Relaxed surfaces of Ni3Pt13 (Amm2)

Miller indices refer to the conventional cell with roughly a = 7.7 Å, b = 7.9 Å, c = 7.9 Å. A slab's termination, or an adsorbate's site, needn't be the most stable one. Unless it was free, the lattice is the bulk crystal's, which may come from another functional.

A (111) slab (9 Ni and 39 Pt atoms, net moment 20.4 μB), relaxed in r2SCAN with the first 16 atoms held:
48
Lattice="5.4922 0 0 -0.0157 9.5056 0 0 0 25.4984" pbc="T T F"
Pt 2.674 0.009 11.593
Pt 4.138 2.334 11.605
Ni 1.367 2.374 11.606
Pt 2.722 4.743 11.619
Pt 0.012 4.751 11.608
Pt 1.337 7.171 11.607
Pt 4.113 7.167 11.626
Ni 5.471 9.502 11.611
Pt 1.353 0.775 13.808
Pt 4.128 0.758 13.818
Pt 0.045 3.192 13.81
Pt 2.743 3.178 13.831
Ni 1.367 5.543 13.85
Pt 4.138 5.557 13.887
Pt 0.009 7.878 13.906
Pt 2.684 7.888 13.892
Pt 1.32 0.767 7.148
Pt 4.073 0.764 7.091
Pt 2.679 3.151 7.113
Pt 4.092 5.489 7.109
Pt 2.678 7.891 7.104
Pt 5.455 7.894 7.128
Ni 5.394 3.128 7.195
Ni 1.313 5.557 7.186
Pt 4.131 3.919 9.312
Pt 2.711 1.554 9.415
Pt 1.36 3.933 9.351
Pt 0.002 6.35 9.35
Pt 2.708 6.383 9.369
Ni 1.349 8.721 9.378
Pt 4.116 8.726 9.434
Pt 0.032 1.501 9.452
Pt 0.005 1.595 16.068
Pt 2.719 1.586 16.094
Pt 1.353 4.023 16.06
Pt 4.119 4.009 16.095
Ni -0.006 6.346 16.121
Pt 2.693 6.361 16.073
Ni 1.352 8.722 16.1
Pt 4.121 8.682 16.069
Pt 2.731 0.029 18.303
Pt 0.027 0.062 18.302
Ni 1.36 2.405 18.265
Pt 4.121 2.429 18.345
Pt 5.467 4.828 18.317
Pt 1.325 7.191 18.277
Pt 2.706 4.766 18.356
Pt 4.103 7.178 18.361

A (111) slab (9 Ni and 39 Pt atoms, net moment 20.8 μB), relaxed in r2SCAN with the first 16 atoms held:
48
Lattice="5.4922 0 0 -0.0157 9.5056 0 0 0 25.4859" pbc="T T F"
Pt 1.337 3.948 11.593
Pt 4.113 3.931 11.603
Pt 0.03 6.366 11.594
Pt 2.728 6.351 11.615
Ni 1.352 8.717 11.634
Pt 0.009 1.545 11.69
Pt 2.684 1.555 11.676
Pt 4.123 8.731 11.671
Pt 2.674 0.009 13.859
Pt 4.138 2.334 13.872
Ni 1.367 2.374 13.873
Pt 2.722 4.743 13.886
Pt 0.012 4.751 13.875
Pt 1.337 7.171 13.874
Pt 4.113 7.167 13.893
Ni 5.471 9.502 13.877
Pt 4.125 7.081 7.105
Pt -0.006 9.482 7.145
Pt 2.748 0.01 7.151
Ni 1.377 2.359 7.226
Pt 4.175 2.36 7.19
Pt 0.072 4.652 7.236
Pt 2.76 4.713 7.158
Pt 1.371 7.054 7.173
Pt 1.35 0.826 9.4
Pt 4.119 0.82 9.42
Ni 0 3.165 9.394
Pt 2.691 3.177 9.385
Ni 1.379 5.534 9.364
Pt 4.134 5.512 9.404
Pt 0.009 7.922 9.434
Pt 2.717 7.901 9.422
Pt 1.344 0.796 16.042
Pt 4.123 0.772 16.077
Pt 0.023 3.191 16.064
Pt 2.727 3.188 16.069
Ni 1.363 5.534 16.126
Pt 4.126 5.55 16.132
Pt 2.695 7.903 16.147
Pt 0.007 7.871 16.184
Pt 0.03 1.596 18.349
Pt 1.353 4.076 18.323
Ni 0.015 6.35 18.31
Ni 1.413 8.761 18.296
Pt 2.763 1.629 18.388
Pt 4.118 4.037 18.406
Pt 2.695 6.411 18.367
Pt 4.129 8.734 18.366

A (311) slab (15 Ni and 65 Pt atoms, net moment 31.6 μB), relaxed in r2SCAN with the first 24 atoms held:
80
Lattice="5.4922 0 0 -0.0471 18.2118 0 0 0 25.9198" pbc="T T F"
Pt 4.113 4.54 11.748
Pt 1.337 4.559 11.747
Pt 2.674 0.015 11.781
Pt -0.004 9.103 11.789
Pt 2.706 9.091 11.795
Ni 1.336 13.658 11.791
Pt 4.107 13.652 11.83
Ni 5.439 18.207 11.791
Pt 4.138 2.032 12.937
Pt 2.728 6.639 12.95
Pt 0.03 6.663 12.939
Ni 1.367 2.066 12.957
Pt 1.322 11.21 12.98
Pt 4.097 11.197 12.994
Pt -0.023 15.663 12.989
Pt 2.653 15.678 12.981
Pt 0.012 4.135 14.129
Pt 2.722 4.122 14.135
Ni 1.352 8.689 14.131
Ni 5.455 13.238 14.13
Pt 2.643 13.258 14.121
Pt 1.306 17.802 14.087
Pt 4.081 17.782 14.087
Pt 4.123 8.683 14.17
Pt 4.147 0.714 7.133
Pt 1.392 0.704 7.231
Pt 4.185 5.227 7.441
Ni 1.341 5.222 7.474
Pt 0.04 2.952 7.697
Pt 2.756 2.951 7.662
Pt 0.042 7.353 8.349
Pt 2.715 7.393 8.331
Pt -0.019 16.778 8.288
Pt 2.684 16.774 8.266
Pt 4.061 12.059 8.394
Ni 1.393 12.086 8.507
Pt 4.103 9.527 9.226
Pt 2.687 14.17 9.181
Pt 1.353 9.536 9.299
Pt -0.017 14.14 9.297
Pt 2.656 4.948 9.531
Pt 4.099 0.43 9.649
Ni 0.004 4.966 9.571
Ni 1.339 0.44 9.654
Pt 5.482 2.479 10.543
Pt 2.678 2.466 10.575
Pt 4.117 7.053 10.646
Pt -0.024 11.589 10.626
Pt 2.685 11.622 10.636
Pt 1.324 16.074 10.623
Pt 4.081 16.078 10.599
Ni 1.372 7.064 10.662
Pt 2.74 1.616 15.249
Ni 1.341 15.328 15.194
Pt 4.091 15.261 15.165
Pt 0.014 1.628 15.255
Pt 0.001 10.811 15.34
Pt 2.712 10.841 15.349
Pt 1.338 6.221 15.353
Pt 4.115 6.2 15.402
Ni 1.318 3.703 16.306
Pt 2.646 8.321 16.333
Ni -0.015 8.253 16.398
Pt 4.102 3.655 16.464
Pt 1.341 12.836 16.594
Pt 4.113 12.833 16.699
Pt 4.109 17.42 16.935
Pt 1.356 17.385 16.981
Pt 0.018 15.061 17.346
Pt 2.698 15.07 17.355
Ni 1.295 10.291 17.471
Pt 4.156 10.246 17.588
Pt 0.019 1.335 17.893
Pt 2.79 1.313 17.885
Pt 0.002 5.538 17.881
Pt 2.745 5.573 17.864
Pt 1.322 7.823 18.527
Pt 4.142 7.773 18.51
Pt 1.428 3.413 18.712
Ni 4.157 3.388 18.852

A (211) slab (12 Ni and 52 Pt atoms, net moment 25.8 μB), relaxed in r2SCAN with the first 24 atoms held:
64
Lattice="5.4922 0 0 -0.0314 13.448 0 0 0 26.12" pbc="T T F"
Pt 0.009 2.185 11.127
Pt 2.684 2.199 11.117
Pt -0.004 8.965 11.087
Pt 2.706 8.954 11.095
Pt 1.337 4.482 11.836
Pt 4.113 4.463 11.84
Pt 1.322 11.246 11.893
Pt 4.097 11.236 11.909
Pt 0.03 6.761 12.643
Pt 2.674 0.013 12.66
Pt 2.728 6.74 12.658
Ni 5.455 13.443 12.673
Pt 4.138 2.201 13.447
Ni 1.367 2.238 13.461
Ni 1.352 8.964 13.465
Pt 4.123 8.965 13.504
Pt 0.012 4.479 14.256
Pt 2.722 4.468 14.263
Pt -0.007 11.147 14.295
Pt 2.668 11.161 14.285
Pt 1.322 13.444 15.004
Pt 4.097 13.425 15.008
Pt 1.337 6.76 15.061
Pt 4.113 6.75 15.078
Pt 4.1 11.352 7.236
Pt 4.219 4.595 7.38
Ni 1.281 11.363 7.377
Ni 1.304 4.62 7.459
Pt 2.699 0.044 7.918
Pt 0.014 0.076 7.97
Pt 0.057 6.775 8.002
Pt 2.72 6.759 7.971
Pt 4.115 8.99 8.489
Pt 1.34 2.263 8.603
Pt 4.096 2.255 8.569
Pt 1.377 8.996 8.559
Pt 2.669 4.456 9.533
Pt 0.001 11.211 9.528
Pt 2.72 11.206 9.545
Ni 5.47 4.459 9.579
Ni 1.368 0.027 10.333
Ni 1.375 6.741 10.337
Pt 4.122 6.73 10.309
Pt 4.129 0.024 10.37
Pt 0.023 2.229 15.785
Pt 2.733 2.215 15.785
Ni -0.011 8.904 15.811
Pt 2.647 8.954 15.791
Ni 1.36 4.483 16.539
Pt 4.098 11.163 16.544
Pt 4.154 4.488 16.606
Ni 1.342 11.187 16.564
Pt 5.432 13.417 17.543
Pt 0.002 6.637 17.582
Pt 2.736 6.681 17.558
Pt 2.689 13.405 17.576
Pt 1.317 2.145 18.214
Pt 1.338 8.846 18.176
Pt 4.124 8.87 18.203
Pt 4.093 2.2 18.266
Ni 0.024 4.302 18.71
Pt 2.597 4.348 18.759
Pt 0.023 11.069 18.777
Pt 2.692 11.067 18.792

A (122) slab (12 Ni and 52 Pt atoms, net moment 27.5 μB), relaxed in r2SCAN with the first 24 atoms held:
64
Lattice="5.4922 0 0 -0.0157 16.46 0 0 0 24.0051" pbc="T T F"
Pt 0.03 12.818 10.313
Pt 2.728 12.81 10.337
Pt 0.012 4.572 10.358
Pt 2.722 4.568 10.371
Pt 4.138 2.246 11.014
Ni 1.367 2.284 11.004
Pt 1.337 10.491 10.97
Pt 4.113 10.478 10.984
Pt 2.674 0.005 11.635
Pt 0.009 8.206 11.718
Pt 2.684 8.212 11.701
Ni 5.471 16.458 11.656
Ni 1.367 5.945 12.3
Pt 4.138 5.968 12.332
Pt 1.337 14.214 12.287
Pt 4.113 14.215 12.307
Pt 0.045 3.672 12.902
Pt 2.743 3.663 12.926
Pt 0.012 11.886 12.947
Pt 2.722 11.881 12.96
Pt 1.353 1.345 13.559
Pt 4.128 1.332 13.573
Ni 1.367 9.598 13.593
Pt 4.138 9.559 13.603
Pt 4.193 7.765 7.299
Pt 4.123 15.765 7.297
Ni 1.341 7.645 7.355
Pt 1.382 15.76 7.385
Pt 0.023 13.509 7.747
Pt 2.738 13.499 7.742
Pt 0.009 5.459 7.768
Pt 2.747 5.457 7.771
Pt 4.125 3.186 8.329
Pt 1.376 3.19 8.389
Pt 4.152 11.313 8.393
Ni 1.339 11.395 8.41
Pt 2.612 9.224 8.903
Pt 0.027 0.955 9.028
Pt 2.747 0.959 9.013
Ni 0.003 9.206 9.039
Pt 1.348 6.917 9.734
Pt 4.107 6.933 9.749
Ni 1.355 15.085 9.794
Pt 4.15 15.14 9.819
Pt 2.662 7.248 14.16
Ni 0.008 7.317 14.186
Pt 2.698 15.491 14.242
Pt -0.003 15.499 14.268
Ni 1.357 13.203 14.923
Pt 1.378 4.882 15.006
Pt 4.124 4.879 15.019
Pt 4.147 13.224 15.031
Pt 0.047 10.997 15.516
Pt 2.732 10.995 15.52
Pt 0.031 2.608 15.61
Pt 2.743 2.618 15.65
Ni 1.374 0.442 16.129
Pt 1.361 8.776 16.082
Pt 4.137 0.417 16.201
Pt 4.122 8.795 16.194
Pt 5.484 6.551 16.575
Ni -0.004 14.722 16.615
Pt 2.75 6.535 16.668
Pt 2.561 14.688 16.698

A (001) slab (9 Ni and 39 Pt atoms, net moment 19.6 μB), relaxed in r2SCAN with the first 16 atoms held:
48
Lattice="7.7584 0 0 0 7.7782 0 0 0 24.0184" pbc="T T F"
Pt 3.879 3.889 10.988
Pt 0 0 11.129
Pt 3.879 0 11.075
Pt 1.905 1.978 11.053
Pt 5.854 1.978 11.053
Ni 0 3.889 11.06
Pt 1.905 5.801 11.053
Pt 5.854 5.801 11.053
Ni 1.937 0 12.994
Ni 5.821 0 12.994
Pt 0 1.882 13.03
Pt 3.879 1.929 12.979
Pt 1.897 3.889 12.984
Pt 5.861 3.889 12.984
Pt 3.879 5.85 12.979
Pt 0 5.896 13.03
Pt 3.879 0 7.211
Pt 1.935 2.011 7.243
Pt 5.823 2.011 7.243
Pt 3.879 3.889 7.215
Pt 1.935 5.768 7.243
Pt 5.823 5.768 7.243
Pt 0 3.889 7.274
Ni 0 0 7.352
Pt 1.876 0 9.071
Pt 5.882 0 9.071
Pt 3.879 1.959 9.129
Ni 1.915 3.889 9.133
Ni 5.843 3.889 9.133
Pt 3.879 5.82 9.129
Pt 0 2.007 9.15
Pt 0 5.771 9.15
Pt 3.879 0 14.837
Ni 0 0 14.906
Pt 1.917 1.908 14.924
Pt 5.841 1.908 14.924
Pt 1.917 5.871 14.924
Pt 5.841 5.871 14.924
Pt 3.879 3.889 14.976
Pt 0 3.889 15.062
Ni 1.935 3.889 16.72
Ni 5.823 3.889 16.72
Pt 0 1.846 16.809
Pt 3.879 1.926 16.826
Pt 0 5.932 16.809
Pt 3.879 5.852 16.826
Pt 1.94 0 16.865
Pt 5.818 0 16.865

A (113) slab (15 Ni and 65 Pt atoms, net moment 32.1 μB), relaxed in r2SCAN with the first 24 atoms held:
80
Lattice="9.5056 0 0 3.1499 10.5248 0 0 0 25.97" pbc="T T F"
Pt 0.76 1.171 11.769
Pt 5.559 1.239 11.79
Pt 1.578 3.836 11.773
Ni 6.329 3.825 11.796
Pt 7.105 6.409 11.788
Ni 2.368 6.457 11.791
Pt 3.164 9.037 11.842
Pt 7.898 9.089 11.809
Pt 8.669 3.116 12.938
Pt 9.525 5.728 12.9
Pt 3.182 0.458 12.952
Pt 7.892 0.483 13.027
Pt 3.996 3.125 12.964
Pt 4.704 5.794 12.975
Ni 5.53 8.366 12.96
Pt 10.328 8.356 12.979
Pt 1.575 2.388 14.148
Pt 7.093 4.995 14.108
Pt 2.386 5.062 14.129
Ni 3.156 7.649 14.135
Pt 7.91 7.66 14.112
Pt 3.931 10.233 14.128
Ni 8.7 10.28 14.131
Pt 6.346 2.337 14.182
Pt 4.664 1.442 7.317
Pt 6.986 9.408 7.291
Pt 5.494 3.997 7.358
Ni 6.219 6.719 7.419
Pt 3.898 5.997 8.234
Ni 2.3 0.7 8.332
Pt 7.104 0.756 8.346
Pt 3.089 3.335 8.274
Pt 9.431 8.609 8.327
Pt 4.63 8.672 8.292
Pt 7.896 3.351 8.389
Pt 8.633 5.942 8.381
Pt 10.257 2.558 9.322
Pt 11.026 5.232 9.312
Pt 11.828 7.881 9.28
Ni 9.457 0.025 9.358
Pt 4.75 0.022 9.544
Ni 5.545 2.654 9.533
Pt 7.062 7.855 9.467
Pt 6.321 5.174 9.589
Pt 3.143 1.919 10.588
Pt 7.933 1.917 10.628
Ni 8.727 4.525 10.614
Pt 9.566 7.142 10.64
Pt 5.452 9.802 10.607
Pt 10.381 9.791 10.602
Pt 3.925 4.567 10.662
Pt 4.668 7.174 10.679
Pt 6.302 9.558 15.225
Pt 3.962 1.681 15.308
Ni 8.755 1.657 15.296
Pt 9.548 4.293 15.27
Pt 10.377 6.937 15.296
Pt 5.446 6.966 15.284
Pt 11.116 9.561 15.287
Pt 4.672 4.344 15.398
Ni 6.373 0.915 16.404
Pt 7.14 3.551 16.387
Pt 7.919 6.221 16.443
Pt 8.727 8.894 16.363
Pt 1.648 0.934 16.543
Ni 2.44 3.572 16.566
Pt 3.246 6.224 16.701
Pt 3.998 8.839 16.651
Ni 5.6 5.461 17.517
Pt 4.018 0.236 17.62
Pt 8.782 0.265 17.587
Pt 4.81 2.813 17.591
Pt 9.643 2.838 17.557
Pt 10.415 5.454 17.644
Pt 6.413 8.122 17.588
Pt 11.126 8.101 17.686
Ni 8.776 7.329 18.494
Pt 7.193 2.132 18.619
Pt 8.006 4.742 18.631
Pt 9.549 10.108 18.576

A (010) slab (9 Ni and 39 Pt atoms, net moment 19.7 μB), relaxed in r2SCAN with the first 16 atoms held:
48
Lattice="7.7584 0 0 0 7.756 0 0 0 24.0051" pbc="T T F"
Pt 3.879 0.023 10.999
Pt 0 0.077 10.999
Ni 1.937 1.941 10.999
Ni 5.821 1.941 10.999
Pt 3.879 3.814 10.999
Ni 0 3.886 10.999
Pt 1.897 5.81 10.999
Pt 5.861 5.81 10.999
Pt 3.879 1.927 12.928
Pt 0 1.978 12.881
Pt 1.905 3.879 12.911
Pt 5.854 3.879 12.911
Pt 1.905 0.001 12.977
Pt 5.854 0.001 12.977
Pt 3.879 5.805 12.96
Pt 0 5.856 13.006
Pt 3.879 0.036 7.147
Pt 1.919 1.942 7.101
Pt 5.839 1.942 7.101
Pt 0 3.826 7.133
Pt 3.879 3.868 7.144
Ni 0 0.163 7.297
Ni 2.02 5.712 7.265
Ni 5.738 5.712 7.265
Pt 0 5.862 8.878
Pt 1.89 0.01 9.001
Pt 5.868 0.01 9.001
Pt 3.879 5.825 9.033
Pt 3.879 1.926 9.098
Pt 1.909 3.899 9.07
Pt 5.85 3.899 9.07
Pt 0 2.022 9.213
Pt 1.914 1.914 14.888
Pt 5.845 1.914 14.888
Pt 0 3.902 14.878
Pt 3.879 3.896 14.873
Ni 1.936 5.814 14.883
Ni 5.822 5.814 14.883
Ni 0 7.746 14.906
Pt 3.879 7.715 14.881
Pt 3.879 5.79 16.735
Pt 1.889 7.652 16.73
Pt 5.869 7.652 16.73
Pt 0 1.848 16.77
Pt 3.879 1.911 16.795
Pt 1.934 3.889 16.779
Pt 5.825 3.889 16.779
Pt 0 5.797 16.753

A (122) slab (12 Ni and 52 Pt atoms, net moment 28 μB), relaxed in r2SCAN with the first 28 atoms held:
64
Lattice="5.4922 0 0 -0.0157 16.46 0 0 0 24.6331" pbc="T T F"
Pt 1.337 3.178 10.356
Pt 4.113 3.164 10.37
Ni 1.352 11.43 10.39
Pt 4.123 11.392 10.4
Ni 5.471 9.144 11.041
Pt 2.659 9.152 11.021
Pt 0.009 0.892 11.104
Pt 2.684 0.898 11.087
Pt 1.337 6.9 11.673
Pt 4.113 6.902 11.693
Ni 1.352 15.091 11.686
Pt 4.123 15.115 11.717
Pt 0.012 4.572 12.333
Pt 2.722 4.568 12.346
Pt 0.03 12.818 12.287
Pt 2.728 12.81 12.312
Pt 1.337 10.491 12.944
Pt 4.138 2.246 12.988
Ni 1.367 2.284 12.979
Pt 4.113 10.478 12.958
Pt 2.674 0.005 13.609
Ni 5.471 16.458 13.63
Pt 0.009 8.206 13.692
Pt 2.684 8.212 13.676
Ni 1.367 5.945 14.274
Pt 4.138 5.968 14.306
Pt 1.337 14.214 14.262
Pt 4.113 14.215 14.281
Pt 2.704 14.454 7.31
Pt 5.446 14.452 7.311
Pt 4.095 12.174 7.778
Pt 4.174 3.995 7.894
Pt 1.342 12.19 7.859
Ni 1.313 4.046 8.021
Pt 2.643 1.886 8.394
Ni 5.464 1.832 8.453
Pt 0.023 9.976 8.544
Pt 2.702 9.981 8.471
Pt 4.075 16.156 8.942
Pt 1.305 16.135 8.979
Ni 1.351 7.79 9.139
Pt 4.117 7.797 9.111
Pt 0.009 5.588 9.613
Pt 2.718 5.568 9.639
Pt 2.705 13.742 9.815
Pt -0.002 13.768 9.823
Pt 0.032 3.661 14.815
Pt 2.726 3.663 14.824
Pt 0.012 11.795 15.023
Pt 2.705 11.767 15.094
Pt 1.34 1.338 15.623
Ni 1.351 9.593 15.556
Pt 4.148 9.565 15.595
Pt 4.095 1.342 15.691
Ni -0.007 7.387 16.187
Pt 2.661 7.451 16.224
Pt 5.475 15.582 16.242
Pt 2.69 15.569 16.271
Ni 1.346 13.365 16.614
Pt 4.104 13.347 16.736
Pt 1.315 5.283 16.796
Pt 4.099 5.305 16.906
Pt 2.712 3.033 17.36
Pt 5.462 3.018 17.352

A (031) slab (15 Ni and 65 Pt atoms, net moment 32 μB), relaxed in r2SCAN with the first 28 atoms held:
80
Lattice="7.7584 0 0 0 12.2669 0 0 0 26.5469" pbc="T T F"
Pt 3.879 2.449 11.426
Pt 0 2.512 11.398
Pt 3.879 8.611 11.452
Pt 0 8.662 11.469
Pt 1.905 4.306 12.028
Pt 5.854 4.306 12.028
Ni 1.937 10.43 12.06
Ni 5.821 10.43 12.06
Ni 0 0.008 12.676
Pt 3.879 6.117 12.685
Pt 0 6.151 12.745
Pt 3.879 12.206 12.654
Pt 1.897 1.832 13.286
Pt 5.861 1.832 13.286
Pt 1.905 7.963 13.32
Pt 5.854 7.963 13.32
Pt 3.879 3.7 13.911
Pt 0 3.751 13.928
Pt 3.879 9.805 13.885
Pt 0 9.868 13.857
Ni 1.937 5.519 14.519
Ni 5.821 5.519 14.519
Pt 1.905 11.661 14.487
Pt 5.854 11.661 14.487
Pt 3.879 1.206 15.144
Pt 3.879 7.295 15.113
Ni 0 7.364 15.135
Pt 0 1.24 15.204
Pt 5.816 1.929 7.48
Ni 1.991 7.949 7.496
Pt 3.84 9.812 7.884
Pt 3.88 3.645 7.961
Ni 0.008 9.811 8
Pt 7.736 3.662 8.062
Pt 5.857 11.612 8.334
Pt 1.891 5.41 8.425
Pt 5.852 5.469 8.443
Pt 1.908 11.578 8.377
Pt 7.721 7.322 8.812
Pt 0.102 1.155 8.898
Pt 3.755 1.153 8.864
Pt 3.934 7.298 8.898
Pt 5.868 9.184 9.51
Ni 1.946 3.05 9.608
Pt 1.889 9.188 9.62
Ni 5.815 3.059 9.718
Ni 0.002 4.946 10.261
Pt 3.875 4.928 10.26
Pt 3.899 11.046 10.285
Pt 7.753 11.092 10.345
Pt 1.92 0.662 10.829
Pt 1.882 6.767 10.822
Pt 5.874 6.787 10.816
Pt 5.858 0.625 10.871
Pt 1.896 9.128 15.746
Pt 5.847 9.172 15.742
Pt 5.859 3.007 15.813
Pt 1.923 3.061 15.773
Pt 3.887 4.88 16.301
Pt 0.022 4.958 16.27
Pt 3.877 11.027 16.324
Pt 7.751 11.036 16.331
Ni 1.934 0.636 16.889
Pt 5.863 6.777 16.875
Ni 5.809 0.634 16.985
Pt 1.936 6.768 17.042
Ni 7.709 2.527 17.599
Pt 3.969 2.535 17.689
Pt 0.043 8.667 17.741
Pt 3.821 8.657 17.717
Pt 5.887 4.298 18.197
Pt 1.93 10.5 18.159
Pt 5.81 10.545 18.212
Pt 1.913 4.34 18.269
Pt 3.858 0.066 18.632
Pt 7.726 0.134 18.602
Pt 3.953 6.125 18.709
Pt 7.711 6.147 18.712
Pt 1.874 1.826 19.098
Ni 5.802 7.934 19.067

A (211) slab (12 Ni and 52 Pt atoms, net moment 25.8 μB), relaxed in r2SCAN with the first 20 atoms held:
64
Lattice="5.4922 0 0 -0.0314 13.448 0 0 0 26.8905" pbc="T T F"
Pt 1.322 13.444 11.818
Pt 4.097 13.425 11.822
Pt 1.337 6.76 11.875
Pt 4.113 6.75 11.892
Pt 0.045 2.275 12.626
Pt 2.743 2.254 12.641
Pt 2.659 8.975 12.643
Ni -0.021 8.957 12.655
Ni 1.367 4.478 13.447
Ni 1.352 11.2 13.443
Pt 4.123 11.163 13.429
Pt 4.138 4.479 13.486
Pt -0.004 13.441 14.238
Pt 2.706 13.43 14.246
Pt 0.009 6.66 14.278
Pt 2.684 6.675 14.268
Pt 1.353 2.274 15.044
Pt 4.113 8.939 14.991
Pt 1.337 8.958 14.987
Pt 4.128 2.264 15.06
Pt 4.232 0.121 7.346
Ni 1.334 0.159 7.422
Pt 0.066 2.293 7.994
Pt 2.75 2.282 7.957
Pt -0.008 9.037 8.122
Pt 2.654 9.032 8.138
Pt 4.068 11.236 8.502
Pt 4.14 4.494 8.641
Pt 1.287 11.302 8.564
Pt 1.391 4.469 8.689
Pt 0.014 6.715 9.374
Pt 2.757 6.72 9.357
Pt 2.655 13.428 9.508
Ni 5.453 13.439 9.554
Pt 4.139 2.232 10.308
Ni 1.388 2.254 10.301
Ni 1.315 8.959 10.343
Pt 4.129 8.952 10.402
Pt 0.025 4.511 11.124
Pt 2.735 4.502 11.091
Pt -0.008 11.165 11.092
Pt 2.679 11.175 11.084
Ni -0.009 4.446 15.849
Pt 2.649 4.487 15.814
Pt 0.009 11.19 15.769
Pt 2.72 11.185 15.771
Ni 1.359 6.708 16.535
Pt 4.117 6.653 16.528
Ni 1.346 13.43 16.581
Pt 4.141 13.421 16.618
Pt 0.015 2.231 17.401
Pt 2.735 2.241 17.411
Pt 5.466 8.963 17.512
Pt 2.712 8.961 17.557
Pt 1.306 11.216 18.196
Pt 4.082 11.205 18.246
Pt 1.363 4.389 18.325
Pt 4.129 4.414 18.39
Pt 0.037 6.633 18.753
Pt 2.71 6.634 18.77
Ni 5.459 13.316 18.889
Pt 2.619 13.369 18.908
Ni 1.276 1.983 19.518
Pt 4.194 1.961 19.665

A (231) slab (15 Ni and 65 Pt atoms, net moment 35.6 μB), relaxed in r2SCAN with the first 28 atoms held:
80
Lattice="9.5056 0 0 -3.1552 11.8542 0 0 0 24.6139" pbc="T T F"
Pt 3.211 10.955 10.735
Ni 0.006 5.091 10.754
Pt 4.76 5.067 10.762
Pt -1.61 11.018 10.813
Pt 0.79 9.748 11.226
Ni 2.38 3.815 11.271
Pt 7.178 3.836 11.264
Ni 5.559 9.743 11.273
Pt 0.014 2.603 11.751
Pt 4.748 2.562 11.797
Pt -1.604 8.536 11.811
Pt 3.191 8.466 11.775
Pt 2.336 1.25 12.318
Pt 7.169 1.274 12.331
Pt 0.769 7.183 12.285
Pt 5.569 7.192 12.355
Ni 9.502 0.007 12.831
Pt 3.201 5.871 12.812
Pt 1.596 11.837 12.839
Pt 7.887 5.934 12.889
Pt 0.781 4.663 13.303
Ni -0.784 10.585 13.348
Pt 4.014 10.606 13.341
Ni 5.55 4.659 13.35
Pt 6.355 9.373 13.828
Pt 3.182 3.381 13.852
Pt 7.892 3.452 13.888
Pt 1.584 9.332 13.874
Pt 0.645 2.037 7.337
Ni 5.555 1.941 7.43
Pt 3.113 0.743 7.721
Pt 7.837 0.799 7.696
Pt 1.602 6.728 7.796
Pt 6.331 6.685 7.808
Pt 3.934 5.524 8.148
Pt 2.318 11.331 8.149
Pt -2.391 11.376 8.141
Pt -0.793 5.486 8.26
Pt 6.373 4.16 8.563
Pt 1.528 4.204 8.653
Pt 4.728 10.145 8.68
Ni -0.006 10.204 8.695
Pt 3.936 3.002 9.071
Ni 2.346 8.898 9.135
Pt 7.109 8.925 9.114
Ni 8.697 3.014 9.188
Pt 4.648 7.699 9.624
Pt -0.013 7.792 9.575
Pt 6.388 1.737 9.734
Pt 1.576 1.767 9.786
Pt 3.969 0.435 10.239
Pt 8.735 0.406 10.339
Pt 2.304 6.3 10.282
Pt 7.162 6.389 10.288
Pt 0.783 2.086 14.335
Pt 5.583 2.082 14.412
Pt -0.828 8.019 14.354
Pt 3.995 8.019 14.367
Ni 6.331 6.756 14.844
Pt 1.607 6.725 14.871
Pt 3.253 0.75 14.962
Pt 7.937 0.816 15.054
Ni 2.432 11.393 15.338
Ni -0.72 5.482 15.432
Pt 4.048 5.47 15.499
Pt -2.332 11.437 15.463
Pt 0.047 10.16 15.938
Pt 6.358 4.257 16.021
Pt 4.775 10.198 15.98
Pt 1.626 4.333 16.14
Pt -0.72 3.059 16.411
Pt 4.044 2.946 16.475
Pt -2.323 8.957 16.476
Pt 2.444 8.953 16.464
Pt 1.634 1.8 16.816
Ni 6.372 1.878 16.75
Pt 0.069 7.614 16.88
Pt 4.843 7.662 16.869
Pt 7.215 6.42 17.17
Ni 2.4 6.504 17.188

A (131) slab (15 Ni and 65 Pt atoms, net moment 33.6 μB), relaxed in r2SCAN with the first 24 atoms held:
80
Lattice="9.5056 0 0 -3.168 10.5029 0 0 0 25.9181" pbc="T T F"
Ni 3.965 1.198 11.816
Ni 3.177 3.828 11.819
Pt 7.928 3.813 11.798
Pt 2.413 6.419 11.827
Pt 7.119 6.469 11.776
Pt 1.599 9.092 11.823
Pt 8.733 1.174 11.857
Pt 6.333 9.098 11.884
Pt 1.628 1.952 12.944
Pt 6.313 1.855 12.969
Pt 0.837 4.524 12.969
Pt 5.51 4.551 12.973
Pt -0.009 7.15 12.999
Pt 4.787 7.228 13.011
Pt -0.831 9.801 13.008
Ni 3.966 9.789 12.99
Pt 3.946 2.648 14.12
Pt 1.586 10.495 14.142
Ni 0.003 0.007 14.163
Pt -0.76 2.598 14.171
Pt -1.575 5.271 14.167
Pt 3.159 5.277 14.228
Ni -2.377 7.88 14.16
Pt 2.392 7.856 14.201
Pt 7.863 0.813 7.312
Pt 2.329 3.598 7.29
Pt 1.529 6.202 7.256
Ni 3.063 1.087 7.418
Ni 0.721 8.677 7.403
Pt 5.454 8.73 7.377
Pt 6.181 6.234 7.52
Pt 0.722 1.685 8.209
Pt 5.479 1.66 8.17
Pt 4.756 4.232 8.233
Pt -0.912 6.906 8.219
Pt 3.038 9.48 8.159
Pt -1.599 9.565 8.185
Pt -0.061 4.314 8.292
Ni 3.854 6.886 8.33
Pt 7.875 2.5 9.385
Pt 0.786 10.279 9.442
Ni 7.145 4.947 9.511
Pt 1.595 7.631 9.488
Pt 3.196 2.4 9.571
Pt 2.42 4.987 9.585
Ni 6.354 7.653 9.561
Pt 5.59 10.275 9.553
Ni 0.782 3.088 10.624
Pt -0.007 5.678 10.642
Pt 4.807 5.746 10.589
Pt -0.821 8.376 10.601
Pt 4.002 8.352 10.635
Pt 6.338 0.478 10.662
Pt 1.631 0.553 10.674
Pt 5.545 3.118 10.651
Pt 4.83 8.66 15.224
Pt 2.337 0.72 15.292
Pt 7.161 0.702 15.284
Pt 6.327 3.316 15.329
Pt 1.577 3.361 15.302
Ni 0.786 5.975 15.284
Pt 5.556 6.004 15.293
Pt -0.046 8.562 15.269
Ni 4.003 4.012 16.448
Ni 3.223 6.741 16.485
Pt 0.064 1.481 16.649
Pt -0.691 4.092 16.631
Pt -1.506 6.678 16.557
Pt -2.317 9.308 16.604
Pt 4.896 1.46 16.705
Pt 2.499 9.325 16.681
Pt 2.506 2.188 17.542
Ni 7.214 2.221 17.451
Pt 1.733 4.858 17.499
Pt 0.914 7.372 17.456
Pt 0.093 10.032 17.532
Pt 6.414 4.74 17.574
Pt 5.563 7.442 17.604
Pt 4.85 10.054 17.554
Pt 4.066 5.479 18.462
